Relaxed surfaces of Mn3Fe2 (R-3m)

Miller indices refer to the conventional cell with roughly a = 2.5 Å, c = 30.5 Å. A slab's termination, or an adsorbate's site, needn't be the most stable one. Unless it was free, the lattice is the bulk crystal's, which may come from another functional.

A (01-15) slab with Cl added as an adsorbate (ClFe32Mn48, net moment 0.2 μB), relaxed in RPBE with the first 40 atoms held:
81
Lattice="5.0165 0 0 0 22.0359 0 0 0 20.4712" pbc="T T F"
Fe 0 2.741 5.637
Fe 2.508 2.741 5.637
Fe 1.254 13.759 5.637
Fe 3.762 13.759 5.637
Mn 0 7.152 5.669
Mn 2.508 7.152 5.669
Mn 1.254 18.17 5.669
Mn 3.762 18.17 5.669
Mn 1.254 0.501 5.803
Mn 3.762 0.501 5.803
Mn 0 11.519 5.803
Mn 2.508 11.519 5.803
Mn 1.254 4.93 5.912
Mn 3.762 4.93 5.912
Mn 0 15.947 5.912
Mn 2.508 15.947 5.912
Fe 1.254 9.322 6.078
Fe 3.762 9.322 6.078
Fe 0 20.34 6.078
Fe 2.508 20.34 6.078
Fe 1.254 2.167 7.707
Fe 3.762 2.167 7.707
Fe 0 13.185 7.707
Fe 2.508 13.185 7.707
Mn 1.254 6.494 7.822
Mn 3.762 6.494 7.822
Mn 0 17.512 7.822
Mn 2.508 17.512 7.822
Mn 1.254 10.947 7.938
Mn 3.762 10.947 7.938
Mn 0 21.965 7.938
Mn 2.508 21.965 7.938
Mn 0 4.35 8.1
Mn 2.508 4.35 8.1
Mn 1.254 15.368 8.1
Mn 3.762 15.368 8.1
Fe 0 8.704 8.151
Fe 2.508 8.704 8.151
Fe 1.254 19.722 8.151
Fe 3.762 19.722 8.151
Fe 0.008 1.625 9.835
Fe 2.5 1.625 9.835
Fe 1.254 12.613 9.82
Fe 3.762 12.624 9.816
Mn 0 5.951 9.873
Mn 2.508 5.951 9.873
Mn 1.254 16.973 9.878
Mn 3.762 16.952 9.866
Mn 1.254 21.408 10.04
Mn 0.002 10.364 10.055
Mn 2.506 10.364 10.055
Mn 3.762 21.379 10.068
Mn 1.254 3.806 10.15
Mn 3.762 3.819 10.222
Mn 0.002 14.828 10.151
Mn 2.506 14.828 10.151
Fe 1.254 8.131 10.283
Fe 3.762 8.13 10.258
Fe 0.003 19.132 10.264
Fe 2.505 19.132 10.264
Fe 1.254 1.003 11.937
Fe 3.762 1.003 11.852
Fe 2.511 12.014 11.902
Fe 5.014 12.014 11.902
Mn 1.254 5.427 12.002
Mn 3.762 5.397 12.061
Mn 0.001 16.394 12.051
Mn 2.507 16.394 12.051
Mn 1.254 9.803 12.236
Mn 3.762 9.82 12.153
Mn 2.512 20.798 12.218
Mn 5.013 20.798 12.218
Fe 2.522 7.577 12.344
Fe 5.003 7.577 12.344
Mn 1.254 14.182 12.299
Mn 3.762 14.178 12.294
Fe 3.762 18.576 12.303
Mn 0.003 3.222 12.381
Mn 2.505 3.222 12.381
Fe 1.254 18.561 12.374
Cl 1.254 2.444 14.205

A (01-15) slab with Cl added as an adsorbate (ClFe32Mn48, net moment 0.2 μB), relaxed in RPBE with the first 40 atoms held:
81
Lattice="5.0165 0 0 0 22.0359 0 0 0 20.4712" pbc="T T F"
Fe 0 2.741 5.637
Fe 2.508 2.741 5.637
Fe 1.254 13.759 5.637
Fe 3.762 13.759 5.637
Mn 0 7.152 5.669
Mn 2.508 7.152 5.669
Mn 1.254 18.17 5.669
Mn 3.762 18.17 5.669
Mn 1.254 0.501 5.803
Mn 3.762 0.501 5.803
Mn 0 11.519 5.803
Mn 2.508 11.519 5.803
Mn 1.254 4.93 5.912
Mn 3.762 4.93 5.912
Mn 0 15.947 5.912
Mn 2.508 15.947 5.912
Fe 1.254 9.322 6.078
Fe 3.762 9.322 6.078
Fe 0 20.34 6.078
Fe 2.508 20.34 6.078
Fe 1.254 2.167 7.707
Fe 3.762 2.167 7.707
Fe 0 13.185 7.707
Fe 2.508 13.185 7.707
Mn 1.254 6.494 7.822
Mn 3.762 6.494 7.822
Mn 0 17.512 7.822
Mn 2.508 17.512 7.822
Mn 1.254 10.947 7.938
Mn 3.762 10.947 7.938
Mn 0 21.965 7.938
Mn 2.508 21.965 7.938
Mn 0 4.35 8.1
Mn 2.508 4.35 8.1
Mn 1.254 15.368 8.1
Mn 3.762 15.368 8.1
Fe 0 8.704 8.151
Fe 2.508 8.704 8.151
Fe 1.254 19.722 8.151
Fe 3.762 19.722 8.151
Fe 0 1.596 9.82
Fe 2.508 1.597 9.818
Fe 1.249 12.623 9.831
Fe 3.767 12.623 9.831
Mn 0 5.936 9.869
Mn 2.508 5.954 9.876
Mn 1.24 16.953 9.893
Mn 3.776 16.953 9.893
Mn 2.508 10.361 10.02
Mn 1.255 21.392 10.03
Mn 3.761 21.392 10.03
Mn 1.255 3.804 10.149
Mn 3.762 3.804 10.149
Mn 0 10.357 10.069
Mn 2.508 14.788 10.152
Mn 0 14.85 10.172
Fe 1.254 8.117 10.269
Fe 3.762 8.117 10.269
Fe 2.508 19.141 10.257
Fe 0 19.151 10.258
Fe 1.255 0.987 11.892
Fe 3.762 0.987 11.892
Fe 0 11.964 11.878
Fe 2.508 11.992 11.878
Mn 2.508 16.43 11.973
Mn 1.255 5.369 12.051
Mn 3.762 5.369 12.051
Mn 0 16.407 12.132
Mn 1.255 9.779 12.226
Mn 3.762 9.779 12.226
Mn 0 20.834 12.17
Mn 2.508 20.826 12.161
Mn 0 3.155 12.301
Mn 2.508 3.154 12.303
Fe 0 7.548 12.319
Mn 1.259 14.173 12.31
Mn 3.757 14.173 12.31
Fe 1.252 18.597 12.323
Fe 3.765 18.597 12.323
Fe 2.508 7.539 12.365
Cl 0 14.893 14.192

A (01-15) slab with Cl added as an adsorbate (ClFe32Mn48, net moment 0.3 μB), relaxed in RPBE with the first 40 atoms held:
81
Lattice="5.0165 0 0 0 22.0359 0 0 0 20.4712" pbc="T T F"
Fe 0 2.741 5.637
Fe 2.508 2.741 5.637
Fe 1.254 13.759 5.637
Fe 3.762 13.759 5.637
Mn 0 7.152 5.669
Mn 2.508 7.152 5.669
Mn 1.254 18.17 5.669
Mn 3.762 18.17 5.669
Mn 1.254 0.501 5.803
Mn 3.762 0.501 5.803
Mn 0 11.519 5.803
Mn 2.508 11.519 5.803
Mn 1.254 4.93 5.912
Mn 3.762 4.93 5.912
Mn 0 15.947 5.912
Mn 2.508 15.947 5.912
Fe 1.254 9.322 6.078
Fe 3.762 9.322 6.078
Fe 0 20.34 6.078
Fe 2.508 20.34 6.078
Fe 1.254 2.167 7.707
Fe 3.762 2.167 7.707
Fe 0 13.185 7.707
Fe 2.508 13.185 7.707
Mn 1.254 6.494 7.822
Mn 3.762 6.494 7.822
Mn 0 17.512 7.822
Mn 2.508 17.512 7.822
Mn 1.254 10.947 7.938
Mn 3.762 10.947 7.938
Mn 0 21.965 7.938
Mn 2.508 21.965 7.938
Mn 0 4.35 8.1
Mn 2.508 4.35 8.1
Mn 1.254 15.368 8.1
Mn 3.762 15.368 8.1
Fe 0 8.704 8.151
Fe 2.508 8.704 8.151
Fe 1.254 19.722 8.151
Fe 3.762 19.722 8.151
Fe 0 1.594 9.813
Fe 2.508 1.602 9.805
Fe 1.248 12.618 9.833
Fe 3.768 12.618 9.833
Mn 0 5.932 9.867
Mn 2.508 5.95 9.871
Mn 1.254 16.978 9.875
Mn 3.762 16.978 9.875
Mn 2.508 10.359 10.024
Mn 1.254 3.806 10.147
Mn 3.763 3.806 10.147
Mn 0 10.361 10.084
Mn 0 14.84 10.142
Mn 2.508 14.811 10.131
Mn 1.248 21.379 10.061
Mn 3.768 21.379 10.061
Fe 1.256 8.112 10.271
Fe 3.761 8.112 10.271
Fe 2.508 19.135 10.273
Fe 0 19.16 10.296
Fe 1.26 1.013 11.875
Fe 3.757 1.013 11.875
Fe 0 11.98 11.933
Fe 2.508 11.988 11.879
Mn 1.254 5.382 12.044
Mn 3.762 5.382 12.044
Mn 0 16.369 12.017
Mn 2.508 16.374 12.033
Mn 2.508 20.871 12.087
Mn 1.255 9.787 12.236
Mn 3.762 9.787 12.236
Mn 0 3.17 12.293
Mn 2.508 3.17 12.289
Fe 0 7.558 12.321
Mn 1.257 14.157 12.301
Mn 3.759 14.157 12.301
Mn 0 20.889 12.302
Fe 2.508 7.547 12.373
Fe 1.284 18.57 12.375
Fe 3.732 18.57 12.375
Cl 0 19.404 14.211

A (01-15) slab with H added as an adsorbate (Fe32HMn48, net moment 0.6 μB), relaxed in RPBE with the first 40 atoms held:
81
Lattice="5.0165 0 0 0 22.0359 0 0 0 20.4712" pbc="T T F"
Fe 0 2.741 5.637
Fe 2.508 2.741 5.637
Fe 1.254 13.759 5.637
Fe 3.762 13.759 5.637
Mn 0 7.152 5.669
Mn 2.508 7.152 5.669
Mn 1.254 18.17 5.669
Mn 3.762 18.17 5.669
Mn 1.254 0.501 5.803
Mn 3.762 0.501 5.803
Mn 0 11.519 5.803
Mn 2.508 11.519 5.803
Mn 1.254 4.93 5.912
Mn 3.762 4.93 5.912
Mn 0 15.947 5.912
Mn 2.508 15.947 5.912
Fe 1.254 9.322 6.078
Fe 3.762 9.322 6.078
Fe 0 20.34 6.078
Fe 2.508 20.34 6.078
Fe 1.254 2.167 7.707
Fe 3.762 2.167 7.707
Fe 0 13.185 7.707
Fe 2.508 13.185 7.707
Mn 1.254 6.494 7.822
Mn 3.762 6.494 7.822
Mn 0 17.512 7.822
Mn 2.508 17.512 7.822
Mn 1.254 10.947 7.938
Mn 3.762 10.947 7.938
Mn 0 21.965 7.938
Mn 2.508 21.965 7.938
Mn 0 4.35 8.1
Mn 2.508 4.35 8.1
Mn 1.254 15.368 8.1
Mn 3.762 15.368 8.1
Fe 0 8.704 8.151
Fe 2.508 8.704 8.151
Fe 1.254 19.722 8.151
Fe 3.762 19.722 8.151
Fe 0 1.596 9.82
Fe 2.508 1.597 9.819
Fe 1.248 12.628 9.843
Fe 3.768 12.628 9.843
Mn 0 5.934 9.87
Mn 2.508 5.954 9.878
Mn 1.253 16.97 9.877
Mn 3.763 16.97 9.877
Mn 2.508 10.362 10.021
Mn 1.254 21.391 10.032
Mn 3.762 21.391 10.032
Mn 1.255 3.804 10.148
Mn 3.762 3.804 10.148
Mn 0 10.36 10.081
Mn 0 14.852 10.14
Mn 2.508 14.818 10.181
Fe 1.256 8.116 10.267
Fe 3.761 8.116 10.267
Fe 0 19.154 10.265
Fe 2.508 19.151 10.265
Fe 1.254 0.985 11.893
Fe 3.762 0.985 11.893
Fe 2.508 11.992 11.882
Fe 0 11.99 11.982
Mn 0 16.404 12.042
Mn 2.508 16.401 12.04
Mn 1.255 5.371 12.051
Mn 3.762 5.371 12.051
Mn 1.254 9.78 12.216
Mn 3.762 9.78 12.216
Mn 0 20.824 12.172
Mn 2.508 20.824 12.171
Mn 0 3.156 12.303
Mn 2.508 3.155 12.302
Fe 0 7.553 12.312
Mn 1.253 14.206 12.304
Mn 3.764 14.206 12.304
Fe 1.256 18.582 12.338
Fe 3.761 18.582 12.338
Fe 2.508 7.542 12.364
H 0 13.252 13.236

A (01-15) slab with H added as an adsorbate (Fe32HMn48, net moment 2.2 μB), relaxed in RPBE with the first 40 atoms held:
81
Lattice="5.0165 0 0 0 22.0359 0 0 0 20.4712" pbc="T T F"
Fe 0 2.741 5.637
Fe 2.508 2.741 5.637
Fe 1.254 13.759 5.637
Fe 3.762 13.759 5.637
Mn 0 7.152 5.669
Mn 2.508 7.152 5.669
Mn 1.254 18.17 5.669
Mn 3.762 18.17 5.669
Mn 1.254 0.501 5.803
Mn 3.762 0.501 5.803
Mn 0 11.519 5.803
Mn 2.508 11.519 5.803
Mn 1.254 4.93 5.912
Mn 3.762 4.93 5.912
Mn 0 15.947 5.912
Mn 2.508 15.947 5.912
Fe 1.254 9.322 6.078
Fe 3.762 9.322 6.078
Fe 0 20.34 6.078
Fe 2.508 20.34 6.078
Fe 1.254 2.167 7.707
Fe 3.762 2.167 7.707
Fe 0 13.185 7.707
Fe 2.508 13.185 7.707
Mn 1.254 6.494 7.822
Mn 3.762 6.494 7.822
Mn 0 17.512 7.822
Mn 2.508 17.512 7.822
Mn 1.254 10.947 7.938
Mn 3.762 10.947 7.938
Mn 0 21.965 7.938
Mn 2.508 21.965 7.938
Mn 0 4.35 8.1
Mn 2.508 4.35 8.1
Mn 1.254 15.368 8.1
Mn 3.762 15.368 8.1
Fe 0 8.704 8.151
Fe 2.508 8.704 8.151
Fe 1.254 19.722 8.151
Fe 3.762 19.722 8.151
Fe 0.001 1.613 9.829
Fe 2.504 1.613 9.827
Fe 3.746 12.638 9.832
Fe 1.239 12.654 9.844
Mn 2.501 5.942 9.877
Mn 5.013 5.916 9.87
Mn 1.252 16.943 9.87
Mn 3.762 16.962 9.923
Mn 2.481 10.349 10.044
Mn 3.76 21.38 10.028
Mn 3.759 3.792 10.138
Mn 2.512 14.824 10.141
Mn 1.252 21.384 10.091
Mn 1.253 3.823 10.152
Mn 4.963 10.362 10.152
Mn 5.015 14.857 10.158
Fe 1.245 8.091 10.273
Fe 3.738 8.08 10.281
Fe 2.515 19.118 10.274
Fe 5.009 19.122 10.273
Fe 1.25 0.994 11.927
Fe 3.758 0.993 11.877
Fe 2.509 12.016 11.897
Mn 1.246 5.387 12.046
Mn 3.753 5.386 12.035
Fe 0 12.036 11.959
Mn 2.51 16.406 12.021
Mn 5.009 16.404 12.041
Mn 2.507 20.82 12.242
Mn 5.012 20.822 12.243
Mn 2.506 3.174 12.3
Mn 5.009 3.174 12.302
Fe 5.007 7.563 12.316
Mn 1.248 9.803 12.27
Mn 3.752 9.79 12.302
Mn 1.258 14.21 12.269
Mn 3.758 14.214 12.265
Fe 1.251 18.6 12.308
Fe 2.492 7.545 12.399
Fe 3.759 18.565 12.397
H 1.263 15.88 13.179

A (01-15) slab with H added as an adsorbate (Fe32HMn48), relaxed in RPBE with the first 40 atoms held:
81
Lattice="5.0165 0 0 0 22.0359 0 0 0 20.4712" pbc="T T F"
Fe 0 2.741 5.637
Fe 2.508 2.741 5.637
Fe 1.254 13.759 5.637
Fe 3.762 13.759 5.637
Mn 0 7.152 5.669
Mn 2.508 7.152 5.669
Mn 1.254 18.17 5.669
Mn 3.762 18.17 5.669
Mn 1.254 0.501 5.803
Mn 3.762 0.501 5.803
Mn 0 11.519 5.803
Mn 2.508 11.519 5.803
Mn 1.254 4.93 5.912
Mn 3.762 4.93 5.912
Mn 0 15.947 5.912
Mn 2.508 15.947 5.912
Fe 1.254 9.322 6.078
Fe 3.762 9.322 6.078
Fe 0 20.34 6.078
Fe 2.508 20.34 6.078
Fe 1.254 2.167 7.707
Fe 3.762 2.167 7.707
Fe 0 13.185 7.707
Fe 2.508 13.185 7.707
Mn 1.254 6.494 7.822
Mn 3.762 6.494 7.822
Mn 0 17.512 7.822
Mn 2.508 17.512 7.822
Mn 1.254 10.947 7.938
Mn 3.762 10.947 7.938
Mn 0 21.965 7.938
Mn 2.508 21.965 7.938
Mn 0 4.35 8.1
Mn 2.508 4.35 8.1
Mn 1.254 15.368 8.1
Mn 3.762 15.368 8.1
Fe 0 8.704 8.151
Fe 2.508 8.704 8.151
Fe 1.254 19.722 8.151
Fe 3.762 19.722 8.151
Fe 0.004 1.595 9.821
Fe 2.51 1.596 9.821
Fe 1.256 12.63 9.829
Fe 3.77 12.631 9.831
Mn 0.003 5.937 9.877
Mn 2.516 5.96 9.884
Mn 1.256 16.969 9.875
Mn 3.764 16.97 9.876
Mn 2.507 10.363 10.028
Mn 1.257 21.39 10.034
Mn 3.764 21.39 10.029
Mn 1.259 3.805 10.144
Mn 3.766 3.805 10.15
Mn 0.004 10.376 10.095
Mn 2.51 14.816 10.144
Fe 1.256 8.12 10.247
Mn 0.002 14.846 10.159
Fe 3.764 8.111 10.275
Fe 0.002 19.154 10.263
Fe 2.51 19.152 10.263
Fe 1.259 0.976 11.896
Fe 3.768 0.977 11.893
Fe 0.006 11.997 11.924
Fe 2.518 11.995 11.88
Mn 1.267 5.351 12.035
Mn 3.777 5.376 12.057
Mn 0.003 16.392 12.063
Mn 2.511 16.391 12.052
Mn 3.767 9.792 12.242
Mn 0.004 20.817 12.171
Mn 2.512 20.815 12.172
Mn 0.005 3.147 12.299
Mn 2.517 3.148 12.295
Fe 0.024 7.548 12.328
Fe 2.52 7.543 12.338
Mn 1.258 9.789 12.279
Mn 1.26 14.171 12.306
Mn 3.762 14.176 12.311
Fe 1.258 18.577 12.333
Fe 3.766 18.576 12.334
H 1.285 8.134 13.389
